Relaxed surfaces of YNiGa (Pnma)

Miller indices refer to the conventional cell with roughly a = 6.9 Å, b = 4.3 Å, c = 7.2 Å. A slab's termination, or an adsorbate's site, needn't be the most stable one. Unless it was free, the lattice is the bulk crystal's, which may come from another functional.

A (101) slab (8 Ga, 8 Ni and 8 Y atoms), relaxed in RPBE:
24
Lattice="4.3436 0 0 0 10.1783 0 0 0 23.6054" pbc="T T F"
Y 3.258 9.311 7.788
Ga 3.258 2.212 7.916
Y 1.086 4.317 7.863
Ni 1.086 7.352 8.31
Ni 1.086 1.247 8.58
Ga 3.258 6.368 8.596
Ni 3.258 4.122 9.745
Ga 1.086 9.241 9.838
Ga 1.086 3.128 10.617
Y 3.258 1.023 10.745
Ni 3.258 8.275 10.668
Y 1.086 6.237 10.863
Y 3.258 3.941 12.743
Ni 1.086 1.903 12.938
Y 1.086 9.156 12.861
Ga 3.258 7.05 12.989
Ga 3.258 0.937 13.767
Ni 1.086 6.056 13.86
Ga 1.086 3.81 15.009
Ni 3.258 8.931 15.025
Ni 3.258 2.827 15.296
Y 3.258 5.861 15.742
Ga 1.086 7.966 15.69
Y 1.086 0.867 15.817

A (101) slab with CO added as an adsorbate (1 C, 16 Ga, 16 Ni, 1 O and 16 Y atoms), relaxed in RPBE with the first 24 atoms held:
50
Lattice="8.6872 0 0 0 10.1783 0 0 0 23.6054" pbc="T T F"
Y 3.258 9.311 6.538
Y 7.601 9.311 6.538
Y 1.086 4.317 6.613
Y 5.429 4.317 6.613
Ga 3.258 2.212 6.666
Ga 7.601 2.212 6.666
Ni 1.086 7.352 7.06
Ni 5.429 7.352 7.06
Ni 1.086 1.247 7.33
Ni 5.429 1.247 7.33
Ga 3.258 6.368 7.346
Ga 7.601 6.368 7.346
Ni 3.258 4.122 8.495
Ni 7.601 4.122 8.495
Ga 1.086 9.241 8.588
Ga 5.429 9.241 8.588
Ga 1.086 3.128 9.367
Ga 5.429 3.128 9.367
Ni 3.258 8.275 9.418
Ni 7.601 8.275 9.418
Y 3.258 1.023 9.495
Y 7.601 1.023 9.495
Y 1.086 6.237 9.613
Y 5.429 6.237 9.613
Y 3.258 3.922 11.52
Y 7.582 3.943 11.493
Ni 5.453 1.871 11.606
Y 1.124 9.179 11.623
Y 5.392 9.184 11.611
Ni 1.084 1.899 11.683
Ga 3.259 7.022 11.73
Ga 7.592 7.08 11.753
Ga 7.592 0.935 12.516
Ga 3.295 1.037 12.609
Ni 5.427 5.995 12.58
Ni 1.072 6.077 12.604
Ga 5.363 3.722 13.721
Ga 1.101 3.814 13.693
Ni 3.251 8.844 13.674
Ni 7.602 8.953 13.776
Ni 7.593 2.825 14.036
Ga 1.06 7.948 14.419
Ga 5.449 7.909 14.363
Ni 3.203 2.833 14.463
Y 3.254 5.826 14.513
Y 7.581 5.79 14.487
Y 1.068 0.885 14.611
Y 5.481 0.802 14.708
C 3.514 1.99 15.947
O 4.132 1.341 16.779

A (101) slab with CO added as an adsorbate (1 C, 16 Ga, 16 Ni, 1 O and 16 Y atoms), relaxed in RPBE with the first 24 atoms held:
50
Lattice="8.6872 0 0 0 10.1783 0 0 0 23.6054" pbc="T T F"
Y 3.258 9.311 6.538
Y 7.601 9.311 6.538
Y 1.086 4.317 6.613
Y 5.429 4.317 6.613
Ga 3.258 2.212 6.666
Ga 7.601 2.212 6.666
Ni 1.086 7.352 7.06
Ni 5.429 7.352 7.06
Ni 1.086 1.247 7.33
Ni 5.429 1.247 7.33
Ga 3.258 6.368 7.346
Ga 7.601 6.368 7.346
Ni 3.258 4.122 8.495
Ni 7.601 4.122 8.495
Ga 1.086 9.241 8.588
Ga 5.429 9.241 8.588
Ga 1.086 3.128 9.367
Ga 5.429 3.128 9.367
Ni 3.258 8.275 9.418
Ni 7.601 8.275 9.418
Y 3.258 1.023 9.495
Y 7.601 1.023 9.495
Y 1.086 6.237 9.613
Y 5.429 6.237 9.613
Y 3.258 3.916 11.526
Y 7.601 3.939 11.5
Ni 1.075 1.88 11.641
Ni 5.439 1.88 11.643
Y 1.12 9.174 11.614
Y 5.395 9.174 11.614
Ga 3.258 7.022 11.742
Ga 7.601 7.074 11.753
Ga 7.601 0.939 12.511
Ga 3.257 1.026 12.584
Ni 1.082 6.038 12.602
Ni 5.433 6.037 12.602
Ga 1.128 3.771 13.72
Ga 5.386 3.772 13.721
Ni 3.257 8.882 13.711
Ni 7.601 8.961 13.782
Ni 7.6 2.825 14.051
Ga 1.071 7.939 14.404
Ga 5.443 7.939 14.404
Ni 3.258 2.808 14.499
Y 3.257 5.818 14.525
Y 7.601 5.8 14.488
Y 1.063 0.855 14.619
Y 5.45 0.856 14.618
C 3.248 2.202 16.13
O 3.235 1.889 17.28

A (101) slab (16 Ga, 16 Ni and 16 Y atoms), relaxed in RPBE with the first 24 atoms held:
48
Lattice="8.6872 0 0 0 10.1783 0 0 0 23.6054" pbc="T T F"
Y 3.258 9.311 6.538
Y 7.601 9.311 6.538
Y 1.086 4.317 6.613
Y 5.429 4.317 6.613
Ga 3.258 2.212 6.666
Ga 7.601 2.212 6.666
Ni 1.086 7.352 7.06
Ni 5.429 7.352 7.06
Ni 1.086 1.247 7.33
Ni 5.429 1.247 7.33
Ga 3.258 6.368 7.346
Ga 7.601 6.368 7.346
Ni 3.258 4.122 8.495
Ni 7.601 4.122 8.495
Ga 1.086 9.241 8.588
Ga 5.429 9.241 8.588
Ga 1.086 3.128 9.367
Ga 5.429 3.128 9.367
Ni 3.258 8.275 9.418
Ni 7.601 8.275 9.418
Y 3.258 1.023 9.495
Y 7.601 1.023 9.495
Y 1.086 6.237 9.613
Y 5.429 6.237 9.613
Y 3.258 3.944 11.495
Y 7.601 3.945 11.495
Y 1.085 9.152 11.611
Y 5.43 9.152 11.611
Ni 1.086 1.897 11.681
Ni 5.429 1.897 11.682
Ga 3.257 7.051 11.739
Ga 7.601 7.052 11.739
Ga 3.258 0.937 12.517
Ga 7.601 0.941 12.517
Ni 1.086 6.059 12.611
Ni 5.429 6.059 12.611
Ga 1.086 3.811 13.761
Ga 5.428 3.812 13.761
Ni 3.258 8.935 13.786
Ni 7.601 8.936 13.784
Ni 3.257 2.83 14.044
Ni 7.601 2.833 14.046
Ga 1.086 7.968 14.445
Ga 5.43 7.969 14.446
Y 3.257 5.867 14.494
Y 7.601 5.867 14.495
Y 1.085 0.864 14.566
Y 5.43 0.865 14.566
